Relaxed structures from a DFT study of F on O's site in amorphous In-Zn oxide (In:Zn = 5:1)

They can include metastable forms and reference structures, such as a clean host or a free molecule. Learned potentials proposed many of the starting structures, and made any amorphous part.

A periodic cell (FIn60O101Zn12, charge +1), relaxed in r2SCAN:
174
Lattice="13.2983 0 0 0 13.2983 0 0 0 13.2983" pbc="T T T"
In 2.861 0.799 0.002
O 5.912 11.161 0.052
O 8.139 12.734 0.07
In 12.491 5.332 0.281
O 11.01 6.882 0.393
In 4.272 7.488 0.435
In 7.932 10.453 0.388
In 0.749 11.68 0.351
Zn 6.173 13.084 0.368
In 6.808 5.403 0.48
O 8.525 8.377 0.533
O 0.756 0.61 0.589
O 0.466 3.699 0.552
O 3.215 2.682 0.825
In 10.953 9.01 0.752
O 2.911 12.119 0.812
O 0.604 6.789 0.924
O 13.006 9.84 0.953
In 10.068 13.032 0.961
O 2.946 8.93 1.061
O 10.041 10.909 1.195
O 3.35 5.551 1.404
Zn 10.072 3.883 1.627
O 11.544 1.173 1.683
O 5.957 7.098 1.68
O 6.013 0.906 1.929
In 5.04 2.675 1.928
O 8.703 5.527 1.865
In 1.846 3.776 2.111
O 6.043 4.476 2.273
O 11.642 4.866 2.333
Zn 10.499 6.468 2.475
In 7.821 7.892 2.502
O 0.813 11.797 2.547
O 8.92 2.673 2.563
O 7.619 10.057 2.583
In 0.113 0.519 2.688
In 1.316 7.202 2.76
O 10.188 8.416 2.823
Zn 2.844 11.883 2.782
Zn 4.732 5.933 2.873
O 9.259 12.987 2.899
Zn 13.08 10.22 2.959
In 7.53 1.012 3.276
O 0.846 2.34 3.299
In 9.579 10.76 3.28
O 3.592 3.178 3.457
In 7.758 4.38 3.46
In 10.494 1.473 3.606
O 1.094 5.231 3.554
O 3.109 7.358 3.743
O 0.054 8.482 3.731
O 4.196 10.945 3.848
O 2.964 0.076 3.973
O 11.996 0.086 4.112
O 7.648 6.668 4.218
O 11.49 10.483 4.177
O 6.504 2.673 4.339
In 12.394 4.639 4.327
In 6.478 10.633 4.334
O 6.609 12.755 4.444
O 10.987 6.247 4.609
O 5.774 8.733 4.596
In 3.729 9.099 4.711
In 2.278 1.864 4.762
O 11.336 2.938 4.815
O 4.757 5.529 4.816
In 11.505 8.343 4.78
O 8.836 1.35 4.98
In 2.58 5.517 5.043
O 8.535 10.896 5.128
In 4.78 3.437 5.246
In 4.611 12.859 5.16
O 8.387 4.374 5.389
Zn 6.07 6.995 5.368
In 11.932 12.028 5.61
In 9.131 6.223 5.736
In 8.353 12.896 5.933
O 4.163 1.437 5.994
O 2.658 3.661 6.018
O 9.75 8.251 6.035
O 0.786 1.321 6.175
In 7.62 2.666 6.293
O 13.264 4.753 6.254
O 2.042 6.731 6.524
O 5.386 11.477 6.53
O 10.645 0.134 6.664
In 11.058 2.198 6.697
O 3.319 9.242 6.701
O 0.337 11.523 6.65
O 12.445 8.173 6.77
Zn 9.126 9.989 6.827
O 11.004 10.774 7.141
O 7.138 0.847 7.232
O 5.676 3.57 7.204
In 0.929 3.161 7.317
O 5.687 7.131 7.271
O 9.3 2.908 7.501
In 0.175 6.458 7.456
In 1.348 13.173 7.519
O 8.453 11.734 7.718
In 3.432 7.436 7.836
O 8.933 6.177 7.879
In 12.818 9.955 7.874
In 4.434 1.89 8.031
In 10.445 7.647 8.007
In 4.099 10.63 8.063
O 12.293 2.681 8.229
In 6.578 12.368 8.317
In 5.842 5.316 8.431
In 10.311 12.35 8.423
O 2.262 1.767 8.471
Zn 6.876 8.425 8.502
O 8.739 9.016 8.565
O 2.494 11.856 8.578
O 4.724 13.212 8.641
O 11.851 6.127 8.836
O 6.035 10.248 8.979
O 1.369 7.152 9.082
F 13.139 13.191 9.095
O 0.93 4.161 9.249
O 3.995 5.91 9.29
O 11.469 8.9 9.339
In 8.925 2.569 9.416
O 3.698 8.855 9.428
O 7.203 4.102 9.619
O 0.565 10.331 9.63
O 9.9 0.704 9.74
In 12.105 4.138 9.758
O 6.657 6.93 9.808
In 8.525 5.787 9.969
O 4.794 2.312 10.067
O 10.057 4.13 10.281
In 1.812 8.785 10.341
O 10.829 11.555 10.256
In 1.613 2.371 10.399
In 9.616 9.575 10.438
O 6.822 12.751 10.483
In 1.707 5.662 10.557
In 1.831 11.872 10.563
In 4.657 0.23 10.694
In 4.754 7.337 10.745
In 11.876 0.169 10.832
O 9.718 7.263 10.831
In 11.85 7.275 10.773
Zn 12.395 10.326 11.082
In 6.086 10.635 11.075
O 4.085 11.511 11.088
O 2.41 0.562 11.22
O 12.876 2.076 11.153
In 6.286 3.018 11.247
In 8.65 0.015 11.409
O 8.192 2.171 11.425
O 2.516 3.96 11.442
O 12.853 5.478 11.402
O 0.088 8.414 11.501
O 8.083 10.373 11.565
O 2.66 7.231 11.738
O 13.242 12.08 11.733
O 10.969 9.375 12.023
Zn 9.434 3.665 12.115
O 5.053 8.905 12.144
O 1.92 10.316 12.171
O 8.252 5.272 12.255
O 10.593 0.522 12.431
O 5.128 6.042 12.44
O 4.895 0.82 12.658
Zn 9.267 6.923 12.756
In 3.78 4.428 12.931
O 5.759 3.569 13.135
In 3.88 10.533 13.068
O 10.958 3.651 13.22
In 1.155 8.5 13.243
In 12.497 2.12 13.282

A periodic cell (FIn60O101Zn12, charge +1), relaxed in HSE06:
174
Lattice="13.2983 0 0 0 13.2983 0 0 0 13.2983" pbc="T T T"
In 2.843 0.776 0.002
In 12.515 2.125 0.004
O 5.915 11.126 0.06
O 8.136 12.708 0.053
In 12.496 5.339 0.292
O 11.02 6.89 0.396
In 4.299 7.483 0.427
In 7.935 10.432 0.369
In 0.763 11.661 0.356
Zn 6.17 13.052 0.386
In 6.804 5.381 0.473
O 8.519 8.366 0.542
O 0.755 0.59 0.596
O 0.458 3.707 0.582
In 10.964 9.014 0.747
O 3.211 2.667 0.808
O 2.903 12.096 0.819
O 0.615 6.795 0.93
O 13.018 9.829 0.948
O 2.974 8.915 1.02
In 10.051 13.015 0.956
O 10.034 10.898 1.201
O 3.366 5.515 1.391
O 11.539 1.152 1.673
Zn 10.091 3.889 1.651
O 5.968 7.059 1.667
O 6.058 0.928 1.918
In 5.034 2.653 1.889
O 8.708 5.511 1.883
In 1.859 3.75 2.119
O 6.08 4.421 2.249
O 11.655 4.888 2.355
Zn 10.498 6.478 2.472
In 7.825 7.877 2.492
O 0.806 11.793 2.548
O 8.944 2.672 2.597
O 7.622 10.036 2.566
In 0.097 0.501 2.681
Zn 4.742 5.855 2.836
In 1.266 7.182 2.784
O 10.198 8.423 2.817
Zn 2.846 11.889 2.799
O 9.252 12.985 2.887
Zn 13.06 10.22 2.958
In 7.535 1.019 3.289
O 0.895 2.284 3.278
In 9.568 10.757 3.276
O 3.621 3.142 3.44
In 7.77 4.364 3.468
In 10.495 1.456 3.612
O 1.096 5.208 3.56
O 0.014 8.474 3.725
O 3.045 7.379 3.764
O 4.203 10.924 3.848
O 2.975 0.045 4.034
O 11.997 0.087 4.117
O 7.661 6.685 4.215
O 11.469 10.496 4.186
In 6.454 10.629 4.261
O 6.517 2.671 4.364
In 12.378 4.654 4.353
O 6.584 12.739 4.424
O 10.984 6.256 4.633
O 5.761 8.744 4.593
In 3.725 9.094 4.711
In 2.29 1.848 4.769
O 11.346 2.93 4.812
O 4.743 5.517 4.778
In 11.49 8.355 4.786
O 8.839 1.317 4.984
In 2.581 5.527 5.038
O 8.502 10.896 5.107
In 4.777 3.428 5.241
In 4.62 12.871 5.202
Zn 6.058 6.996 5.341
O 8.353 4.394 5.406
In 11.921 12.04 5.62
In 9.13 6.232 5.736
In 8.295 12.877 5.917
O 4.165 1.452 6.015
O 2.648 3.665 5.985
O 9.756 8.257 6.039
O 0.819 1.338 6.203
In 7.614 2.656 6.291
O 13.273 4.782 6.262
O 2.071 6.707 6.546
O 5.349 11.512 6.577
O 10.675 0.145 6.682
In 11.053 2.196 6.69
O 3.337 9.23 6.699
O 0.312 11.554 6.678
O 12.455 8.208 6.773
Zn 9.122 10.007 6.818
O 10.991 10.794 7.146
O 7.1 0.832 7.185
O 5.66 3.579 7.205
In 0.937 3.181 7.318
O 5.695 7.121 7.252
In 0.188 6.498 7.441
O 9.286 2.87 7.496
In 1.344 13.187 7.542
O 8.433 11.757 7.71
In 3.454 7.434 7.835
O 8.976 6.194 7.872
In 12.797 9.986 7.886
In 10.453 7.678 7.999
In 4.422 1.913 8.054
In 4.082 10.62 8.066
O 12.277 2.734 8.201
In 6.556 12.384 8.327
In 5.85 5.33 8.409
In 10.282 12.373 8.419
O 2.262 1.801 8.492
Zn 6.877 8.449 8.519
O 8.747 9.033 8.568
O 2.507 11.879 8.586
O 4.736 13.261 8.684
O 11.866 6.169 8.822
O 6.014 10.261 8.987
O 1.365 7.13 9.09
F 13.167 13.227 9.13
O 0.909 4.15 9.268
O 4.026 5.922 9.275
O 11.467 8.909 9.343
In 8.973 2.59 9.421
O 3.684 8.847 9.421
O 7.232 4.142 9.59
O 0.585 10.321 9.618
O 9.888 0.707 9.749
In 12.095 4.202 9.697
O 6.658 6.94 9.797
In 8.53 5.822 9.945
O 4.834 2.325 10.087
O 10.854 11.557 10.22
O 10.073 4.159 10.268
In 1.804 8.766 10.329
In 1.582 2.361 10.414
In 9.624 9.59 10.436
O 6.836 12.745 10.492
In 1.668 5.655 10.573
In 1.847 11.865 10.569
In 4.668 0.25 10.723
In 4.746 7.329 10.739
O 9.731 7.261 10.829
In 11.851 7.29 10.766
In 11.876 0.135 10.862
Zn 12.41 10.318 11.083
In 6.084 10.639 11.075
O 4.099 11.522 11.101
O 2.411 0.559 11.223
O 12.885 2.014 11.201
In 6.321 3.091 11.206
In 8.63 0.069 11.419
O 8.202 2.212 11.403
O 2.491 3.961 11.443
O 12.831 5.491 11.401
O 0.088 8.415 11.505
O 8.06 10.304 11.561
O 2.641 7.218 11.716
O 13.256 12.058 11.745
O 10.961 9.386 12.025
Zn 9.464 3.708 12.107
O 5.043 8.893 12.125
O 1.93 10.307 12.16
O 8.246 5.281 12.262
O 10.56 0.477 12.425
O 5.115 6.038 12.434
O 4.863 0.768 12.698
Zn 9.274 6.934 12.751
In 3.772 4.416 12.912
O 5.746 3.572 13.092
In 3.882 10.526 13.055
O 10.967 3.647 13.24
In 1.176 8.487 13.233

A periodic cell (FIn60O101Zn12, charge -1), relaxed in r2SCAN:
174
Lattice="13.2983 0 0 0 13.2983 0 0 0 13.2983" pbc="T T T"
In 2.966 0.848 0.009
O 5.959 11.266 0.012
In 12.462 5.275 0.26
O 11.044 6.871 0.318
In 0.743 11.695 0.32
Zn 6.307 13.204 0.257
In 7.979 10.54 0.425
O 0.478 3.676 0.547
In 6.787 5.49 0.505
In 4.268 7.547 0.481
O 8.609 8.502 0.498
O 0.786 0.629 0.594
In 10.887 9.038 0.815
O 2.949 12.181 0.773
O 3.252 2.696 0.874
O 0.583 6.747 0.89
O 12.992 9.813 0.916
In 10.115 13.11 0.939
O 2.945 9.008 1.036
O 3.303 5.604 1.42
O 10.054 10.982 1.367
O 5.936 7.233 1.704
O 6.009 0.995 1.814
Zn 10.47 3.239 1.848
O 11.467 1.359 1.929
O 8.522 5.842 1.885
In 5.065 2.78 2.063
In 1.834 3.806 2.125
O 5.975 4.641 2.313
Zn 10.447 6.281 2.314
O 11.61 4.738 2.415
O 8.737 2.846 2.487
In 7.91 7.9 2.514
O 0.805 11.762 2.47
O 7.634 10.075 2.577
In 0.179 0.581 2.656
Zn 2.791 11.875 2.744
O 9.128 13.149 2.737
In 1.219 7.118 2.757
O 10.24 8.179 2.789
Zn 4.694 6.088 2.937
Zn 13.062 10.163 2.895
In 7.513 1.17 3.194
O 0.822 2.411 3.339
In 7.755 4.49 3.432
O 3.531 3.27 3.494
In 9.487 11.019 3.486
O 1.011 5.195 3.579
O 3.024 7.332 3.707
O 2.966 0.143 3.84
O 0.078 8.459 3.761
O 4.066 10.911 3.848
In 10.54 1.038 3.994
O 11.466 10.311 4.074
O 12.377 0.029 4.234
O 6.369 2.733 4.21
In 6.314 10.52 4.249
O 6.536 12.709 4.229
O 7.636 6.755 4.32
In 12.31 4.46 4.437
O 5.557 8.649 4.548
In 11.463 8.213 4.716
In 3.548 9.065 4.726
In 2.281 1.888 4.76
O 10.993 6.111 4.789
O 4.677 5.591 4.877
O 8.654 1.383 5.007
O 11.277 2.733 5.032
In 2.481 5.493 5.072
O 10.057 12.47 5.087
In 4.598 12.876 5.056
O 8.187 10.628 5.206
In 4.766 3.515 5.278
O 8.244 4.404 5.425
Zn 6.032 7.01 5.416
In 11.985 11.782 5.507
In 9.098 6.212 5.802
In 8.07 12.796 5.774
O 4.133 1.431 5.923
O 2.69 3.67 6.068
O 9.774 8.246 6.067
O 0.84 1.334 6.203
O 0.091 4.758 6.236
In 7.606 2.667 6.33
O 5.362 11.479 6.442
O 2.047 6.791 6.526
O 3.276 9.27 6.733
O 0.36 11.473 6.668
O 12.438 8.18 6.783
Zn 9.128 10.049 6.843
In 11.044 1.892 6.949
O 6.791 0.856 7.096
O 5.691 3.591 7.214
O 11.007 10.831 7.223
In 0.976 3.153 7.347
O 5.67 7.119 7.336
In 0.171 6.466 7.452
In 1.381 13.158 7.495
O 9.228 2.731 7.626
O 8.503 11.929 7.678
In 3.446 7.456 7.85
In 4.6 1.765 7.936
In 12.8 9.945 7.91
O 8.907 6.195 7.953
In 10.443 7.656 8.018
In 4.096 10.674 8.044
O 12.343 2.759 8.249
In 10.396 12.665 8.197
In 6.572 12.333 8.268
O 2.35 1.728 8.467
In 5.833 5.288 8.522
Zn 6.895 8.402 8.497
O 8.732 9.065 8.558
O 2.426 11.786 8.584
O 4.656 13.051 8.59
O 11.858 6.113 8.839
O 6.037 10.24 8.947
O 1.357 7.167 9.095
O 1.009 4.176 9.249
F 0.025 13.201 9.201
O 3.97 5.932 9.343
O 3.691 8.874 9.449
O 11.471 8.9 9.382
In 8.878 2.653 9.596
O 7.159 4.121 9.746
O 0.509 10.327 9.681
In 12.147 4.106 9.826
O 9.943 0.842 9.89
O 6.65 6.968 9.862
O 4.892 2.224 9.966
In 8.509 5.803 10.059
O 10.502 11.717 10.19
In 1.698 2.379 10.364
O 10.083 4.199 10.385
In 1.79 8.797 10.35
In 9.65 9.619 10.413
O 6.793 12.738 10.394
In 1.812 5.655 10.523
In 4.616 0.191 10.619
In 1.776 11.898 10.556
In 11.879 0.228 10.775
In 11.867 7.209 10.755
O 9.739 7.33 10.838
In 4.752 7.386 10.772
O 12.953 2.136 11.077
In 6.083 10.64 11.054
O 4.079 11.505 11.086
Zn 12.433 10.275 11.199
In 8.755 12.836 11.158
O 2.44 0.562 11.257
In 6.235 2.784 11.408
O 2.612 3.952 11.443
O 12.906 5.455 11.402
O 0.04 8.415 11.53
O 8.119 10.528 11.521
O 8.207 2.198 11.575
O 2.64 7.276 11.747
O 13.206 12.086 11.708
O 10.894 9.604 12.106
O 5.082 8.966 12.152
O 1.9 10.342 12.171
Zn 9.395 3.699 12.258
O 8.265 5.356 12.302
O 5.02 0.949 12.51
O 5.103 6.118 12.477
O 11.064 0.59 12.628
Zn 9.272 6.981 12.767
In 3.794 4.471 12.989
In 3.897 10.58 13.059
In 12.548 2.074 13.221
O 5.755 3.647 13.198
O 8.28 12.764 13.203
O 10.993 3.604 13.268
In 1.152 8.484 13.255

A periodic cell (FIn60O101Zn12, charge -1), relaxed in HSE06:
174
Lattice="13.2983 0 0 0 13.2983 0 0 0 13.2983" pbc="T T T"
In 2.948 0.827 -0.001
O 5.97 11.247 0.011
In 12.476 5.277 0.254
O 11.048 6.864 0.32
In 0.758 11.685 0.318
Zn 6.313 13.195 0.264
In 7.977 10.525 0.41
In 6.782 5.478 0.513
In 4.299 7.558 0.478
O 8.612 8.501 0.497
O 0.78 0.611 0.596
O 0.46 3.673 0.585
O 3.242 2.686 0.849
In 10.884 9.041 0.806
O 2.946 12.168 0.782
O 0.592 6.751 0.892
O 13 9.81 0.9
In 10.098 13.104 0.935
O 2.966 8.997 0.993
O 3.313 5.581 1.419
O 10.047 10.978 1.363
O 5.94 7.198 1.701
O 6.068 1.021 1.817
Zn 10.492 3.237 1.87
O 8.507 5.838 1.889
O 11.465 1.352 1.955
In 5.06 2.759 2.001
In 1.845 3.761 2.139
O 6.003 4.584 2.307
Zn 10.437 6.282 2.269
O 8.747 2.866 2.501
O 11.603 4.751 2.458
In 7.92 7.886 2.511
O 0.816 11.75 2.467
In 0.16 0.546 2.648
O 7.641 10.053 2.555
O 9.131 13.149 2.728
In 1.194 7.077 2.772
O 10.238 8.173 2.777
Zn 2.817 11.883 2.77
Zn 4.686 6.015 2.909
Zn 13.064 10.146 2.885
In 7.543 1.194 3.212
O 0.898 2.323 3.314
O 3.575 3.211 3.475
In 7.765 4.484 3.452
In 9.489 11.018 3.475
O 1.029 5.155 3.586
O 2.986 7.337 3.722
O 0.035 8.421 3.73
O 4.106 10.869 3.817
O 3.01 0.085 3.945
In 10.567 1.021 4.003
O 11.465 10.306 4.069
O 12.391 0.01 4.246
In 6.316 10.53 4.181
O 6.54 12.702 4.231
O 6.417 2.73 4.289
O 7.65 6.749 4.319
In 12.269 4.482 4.48
O 5.588 8.664 4.558
In 11.446 8.214 4.71
In 3.584 9.056 4.708
In 2.303 1.854 4.776
O 4.667 5.569 4.85
O 10.993 6.127 4.852
O 8.706 1.379 4.995
O 11.307 2.714 5.052
In 2.485 5.49 5.075
O 10.063 12.446 5.063
In 4.659 12.921 5.13
O 8.174 10.634 5.176
In 4.766 3.497 5.271
O 8.248 4.411 5.444
Zn 6.025 7.002 5.394
In 11.979 11.766 5.507
In 9.094 6.22 5.813
In 8.098 12.789 5.761
O 4.142 1.463 5.968
O 2.669 3.661 6.041
O 9.776 8.257 6.069
O 0.872 1.332 6.23
O 0.077 4.776 6.248
In 7.6 2.645 6.307
O 5.308 11.51 6.507
O 2.062 6.745 6.554
O 3.29 9.24 6.71
O 0.346 11.468 6.677
O 12.445 8.201 6.788
Zn 9.113 10.06 6.837
O 6.847 0.795 6.993
In 11.01 1.891 6.965
O 5.65 3.591 7.234
O 11.005 10.848 7.229
In 0.947 3.162 7.342
O 5.668 7.106 7.321
In 0.17 6.49 7.442
In 1.351 13.142 7.503
O 9.188 2.707 7.644
O 8.479 11.916 7.683
In 3.455 7.447 7.844
In 12.785 9.959 7.919
In 4.464 1.873 7.999
O 8.937 6.214 7.952
In 10.451 7.679 8.007
In 4.072 10.639 8.035
O 12.307 2.798 8.233
In 6.534 12.374 8.239
In 10.364 12.668 8.196
O 2.307 1.78 8.497
In 5.827 5.304 8.502
Zn 6.886 8.427 8.511
O 8.735 9.064 8.563
O 2.469 11.836 8.59
O 4.678 13.195 8.623
O 11.864 6.144 8.832
O 6.006 10.257 8.946
O 1.342 7.164 9.095
F 13.272 13.201 9.18
O 0.982 4.179 9.255
O 3.98 5.941 9.335
O 3.673 8.864 9.433
O 11.471 8.909 9.381
In 8.916 2.652 9.615
O 7.167 4.169 9.717
O 0.541 10.325 9.661
In 12.135 4.15 9.792
O 9.934 0.828 9.946
O 6.64 6.983 9.854
O 4.866 2.294 10.029
In 8.51 5.829 10.037
O 10.48 11.706 10.182
In 1.785 8.786 10.34
In 1.661 2.393 10.394
O 10.087 4.222 10.374
In 9.653 9.612 10.41
O 6.795 12.723 10.377
In 1.788 5.662 10.511
In 4.643 0.234 10.646
In 1.806 11.894 10.56
In 11.872 7.224 10.742
In 11.875 0.217 10.801
O 9.751 7.326 10.832
In 4.741 7.384 10.768
In 6.072 10.652 11.038
O 12.945 2.117 11.096
O 4.086 11.535 11.091
In 8.745 12.758 11.127
Zn 12.454 10.269 11.207
O 2.428 0.571 11.251
In 6.268 2.923 11.349
O 12.883 5.468 11.398
O 2.563 3.979 11.457
O 0.045 8.415 11.53
O 8.105 10.503 11.506
O 8.197 2.285 11.567
O 2.627 7.273 11.718
O 13.225 12.073 11.697
O 5.074 8.972 12.127
O 10.896 9.592 12.099
O 1.909 10.344 12.163
Zn 9.413 3.747 12.26
O 8.244 5.378 12.302
O 5.086 6.126 12.477
O 4.976 0.897 12.561
O 11.123 0.559 12.674
Zn 9.274 6.991 12.754
In 3.77 4.48 12.978
In 3.902 10.589 13.046
In 12.554 2.074 13.231
O 5.726 3.664 13.164
In 1.165 8.476 13.249
O 8.296 12.745 13.169
O 11.003 3.61 13.285
